Relaxed structures: InOCl on In2Se3-tet

In the stack, the two sheets are strained by up to about 3% to share a cell.

The stack (Cl28In56O28Se42), relaxed in r2SCAN+rVV10:
154
Lattice="10.7332 0 0 -0.0201 18.5875 0 0 0 29.7738" pbc="T T F"
Se -0.001 -0.001 7.012
Se 6.897 1.328 7.011
Se 3.063 2.654 7.01
Se 9.961 3.983 7.01
Se 6.126 5.31 7.009
Se 2.293 6.64 7.01
Se 9.19 7.966 7.01
Se 5.356 9.294 7.014
Se 1.521 10.622 7.012
Se 8.419 11.947 7.012
Se 4.585 13.276 7.011
Se 0.749 14.603 7.009
Se 7.649 15.932 7.009
Se 3.813 17.259 7.009
In 4.597 0.884 8.317
In 0.764 2.214 8.317
In 7.661 3.542 8.316
In 3.827 4.868 8.314
In 10.725 6.196 8.309
In 6.89 7.521 8.316
In 3.056 8.851 8.316
In 9.955 10.178 8.318
In 6.121 11.508 8.318
In 2.285 12.837 8.317
In 9.183 14.163 8.315
In 5.349 15.492 8.308
In 1.513 16.815 8.315
In 8.413 18.145 8.315
Se 2.298 0.444 9.991
Se 9.198 1.771 9.988
Se 5.361 3.099 9.991
Se 1.53 4.427 9.991
Se 8.426 5.753 9.993
Se 4.593 7.081 9.997
Se 0.757 8.408 9.996
Se 7.655 9.737 9.999
Se 3.821 11.064 9.996
Se 10.718 12.391 9.996
Se 6.885 13.72 9.994
Se 3.048 15.046 9.99
Se 9.948 16.375 9.993
Se 6.113 17.701 9.988
In 2.298 0.448 12.504
In 9.203 1.769 12.5
In 5.362 3.099 12.503
In 1.536 4.425 12.504
In 8.428 5.751 12.508
In 4.595 7.081 12.513
In 0.759 8.408 12.512
In 7.656 9.74 12.515
In 3.822 11.062 12.512
In 10.718 12.39 12.512
In 6.887 13.718 12.509
In 3.046 15.042 12.504
In 9.949 16.377 12.507
In 6.112 17.699 12.499
Se 0.002 0.005 13.732
Se 6.9 1.325 13.709
Se 3.066 2.654 13.737
Se 9.972 3.982 13.72
Se 6.129 5.303 13.737
Se 2.299 6.637 13.741
Se 9.191 7.962 13.741
Se 1.52 10.623 13.742
Se 8.418 11.953 13.75
Se 4.583 13.284 13.733
Se 0.744 14.605 13.736
Se 7.648 15.941 13.729
Se 3.806 17.258 13.717
Se 5.358 9.295 13.75
Cl 1.458 1.496 17.139
Cl 3.758 4.159 17.141
Cl 0.679 6.809 17.143
Cl 6.053 6.818 17.144
Cl 2.986 9.457 17.14
Cl 8.349 9.469 17.14
Cl 5.284 12.108 17.149
Cl 10.648 12.124 17.139
Cl 2.221 14.778 17.144
Cl 9.871 17.421 17.142
Cl 6.826 1.501 17.168
Cl 9.11 4.155 17.157
Cl 7.575 14.763 17.151
Cl 4.521 17.433 17.157
In 0.31 0.169 18.956
In 5.678 0.17 18.967
In 2.609 2.826 18.958
In 7.975 2.827 18.969
In 4.905 5.482 18.957
In 10.271 5.482 18.961
In 1.836 8.137 18.957
In 7.203 8.138 18.958
In 4.132 10.789 18.959
In 9.499 10.791 18.956
In 1.064 13.447 18.958
In 6.43 13.445 18.962
In 3.36 16.103 18.962
In 8.726 16.102 18.959
O 4.14 1.498 19.591
O 9.51 1.496 19.59
O 1.073 4.153 19.587
O 6.437 4.154 19.591
O 3.369 6.808 19.589
O 8.735 6.809 19.59
O 0.3 9.463 19.587
O 5.666 9.463 19.59
O 2.597 12.118 19.587
O 7.964 12.118 19.59
O 4.894 14.774 19.59
O 10.261 14.774 19.588
O 1.824 17.43 19.588
O 7.192 17.428 19.592
O 1.458 1.497 20.341
O 3.755 4.153 20.343
O 9.124 4.154 20.349
O 0.687 6.809 20.342
O 6.052 6.808 20.342
O 2.983 9.463 20.343
O 8.35 9.463 20.342
O 5.28 12.118 20.345
O 10.647 12.118 20.341
O 2.21 14.774 20.344
O 7.578 14.775 20.346
O 4.507 17.429 20.348
O 9.875 17.43 20.343
O 6.825 1.497 20.352
In 2.993 0.171 20.982
In 8.361 0.169 20.983
In 5.291 2.827 20.983
In 10.66 2.825 20.982
In 2.222 5.481 20.98
In 7.588 5.482 20.982
In 4.52 8.136 20.98
In 9.886 8.136 20.98
In 1.449 10.791 20.981
In 6.816 10.791 20.982
In 3.747 13.446 20.981
In 9.114 13.446 20.98
In 0.676 16.103 20.981
In 6.044 16.102 20.983
Cl 4.141 1.498 22.787
Cl 9.509 1.498 22.788
Cl 1.076 4.152 22.787
Cl 6.442 4.152 22.788
Cl 3.367 6.812 22.787
Cl 8.734 6.812 22.788
Cl 0.3 9.461 22.788
Cl 5.666 9.461 22.788
Cl 2.598 12.12 22.786
Cl 7.965 12.12 22.786
Cl 4.894 14.774 22.787
Cl 10.261 14.774 22.787
Cl 1.823 17.431 22.787
Cl 7.19 17.431 22.788
